CaTl2Si2 (P4mm)

This crystal was derived from CaIn2Si2 (P4mm; itself a randomly generated crystal) by replacing In by Tl.

Structure relaxed by PBEsol in the program GPAW. Relaxed separately: the machine-learned potential PET-OMat-S.

Computing times, on virtual CPUs of a shared server
Method | k-points | One run
PBEsol (GPAW) | 9×9×6 | 2 min on 2 CPUs
PET-OMat-S | n/a | under 1 s on 1 CPU
One run is the wall time to compute the 5-atom cell from scratch, at fixed geometry with those k-points, plus any analysis of its bands, orbitals and charges, which differs between methods.

The density of states is a broadened average over interpolated bands, and can be 20% or more from the value at the Fermi level itself. The orbitals' densities at the program's own Fermi level add up to more than the PBEsol density of states. Two such values in three are over 10% too low, and some by half. A review of the runs doubts the density of states, as the k-mesh, or the interpolation on it, may be too coarse.

Property | Method and value
Formation energy (eV/atom) | PBEsol gives 0.235, PET-OMat-S gives 0.271
Volume per atom (Å³) | PBEsol gives 28.43, PET-OMat-S gives 30.36
Bulk modulus (GPa) | PET-OMat-S gives 37
Density of states at E_F (states/eV per atom) | PBEsol gives 0.23

It has no band gap in PBEsol.

At 0 K, PET-OMat-S finds no imaginary vibration in a supercell of 40 atoms. In PBEsol it is unstable against its elements.

data_CaTl2Si2
_symmetry_space_group_name_H-M 'P4mm'
_symmetry_Int_Tables_number 99
_cell_length_a 4.476
_cell_length_b 4.476
_cell_length_c 7.095
_cell_angle_alpha 90
_cell_angle_beta 90
_cell_angle_gamma 90
loop_
_atom_site_label
_atom_site_fract_x
_atom_site_fract_y
_atom_site_fract_z
Si1 0.5 0.5 0.8386
Si2 0 0 0.3336
Ca1 0.5 0.5 0.4212
Tl1 0 0.5 0.0612